Relaxed structures from a DFT study of a free-standing (111) film of 8 cation layers cut from monoclinic (P21/c) ZrO2; bare

They can include metastable forms, forms that only their symmetry keeps from distorting, and reference structures, such as a clean host or a free molecule. Many lattices were held, and may come from another functional. Learned potentials proposed many of the starting structures, and made any amorphous part.

A film (64 O and 32 Zr atoms), relaxed in r2SCAN+rVV10:
96
Lattice="7.3283 0 0 -3.1496 6.743 0 0 0 36.1" pbc="T T F"
O -1.16 6.111 7.006
O -0.323 1.232 7.343
O 1.768 5.431 7.269
O 3.487 2.072 7.524
Zr 5.245 0.669 8.008
Zr 1.656 1.071 7.954
Zr -0.134 4.872 8.202
Zr 3.2 4.126 8.274
O 1.288 3.242 8.616
O 5.266 4.122 8.658
O 0.145 6.665 9.132
O 3.123 5.981 9.278
O 5.511 1.636 9.799
O 1.121 0.981 10.005
O 3.283 3.419 10.225
O -0.154 4.417 10.411
Zr 5.306 3.425 10.743
Zr 1.366 2.957 10.854
Zr 6.566 0.229 11.029
Zr -0.48 6.522 11.144
O -2.378 5.531 11.474
O 1.512 6.568 11.667
O -0.461 2.221 11.868
O 2.388 1.53 12.137
O 1.844 3.987 12.581
O 4.707 3.271 12.826
O -0.413 5.629 13.103
O 3.485 6.702 13.267
Zr 1.579 5.721 13.64
Zr -2.332 5.24 13.704
Zr 6.259 2.066 13.936
Zr 2.834 2.552 13.866
O 4.352 1.094 14.31
O 0.914 2.176 14.492
O 3.126 4.517 14.724
O -1.375 3.792 15
O -1.87 6.293 15.418
O 0.969 5.577 15.695
O 6.328 1.167 15.912
O 2.889 2.265 16.099
Zr 4.407 0.813 16.547
Zr 0.98 1.287 16.469
Zr -0.905 4.852 16.709
Zr 2.521 4.373 16.788
O 0.612 3.397 17.156
O 4.502 4.494 17.342
O 2.536 0.086 17.567
O 2.217 6.106 17.846
O 4.877 1.867 18.251
O 0.379 1.144 18.53
O 2.592 3.478 18.756
O -0.847 4.576 18.942
Zr 4.573 3.599 19.31
Zr 0.67 3.12 19.389
Zr 5.836 0.416 19.55
Zr -1.214 6.688 19.628
O 4.205 5.708 19.998
O 3.915 0.063 20.186
O 6.124 2.396 20.402
O 1.635 1.68 20.68
O 1.14 4.181 21.097
O 3.967 3.458 21.374
O -1.149 5.798 21.605
O 5.891 0.136 21.787
Zr 4.259 5.423 22.232
Zr 0.834 5.907 22.161
Zr 2.097 2.735 22.394
Zr 5.515 2.254 22.458
O 3.608 1.272 22.831
O 0.179 2.345 22.995
O 2.386 4.703 23.271
O 5.249 3.988 23.517
O -2.623 6.445 23.961
O 0.226 5.753 24.229
O 5.581 1.407 24.43
O 2.143 2.444 24.624
Zr 0.245 1.454 24.954
Zr 3.677 1.003 25.068
Zr -1.602 5.019 25.244
Zr 1.785 4.549 25.354
O -0.082 3.559 25.687
O 3.809 4.557 25.872
O 1.793 0.252 26.093
O 1.582 6.339 26.298
O 3.97 1.995 26.819
O -0.38 1.312 26.967
O 1.826 3.853 27.44
O -1.523 4.735 27.482
Zr 3.892 3.851 27.824
Zr -0.102 3.105 27.897
Zr 1.258 0.165 28.145
Zr 4.995 0.565 28.088
O 3.607 5.904 28.574
O 3.236 0.002 28.755
O 5.323 2.546 28.828
O 0.924 1.866 29.094
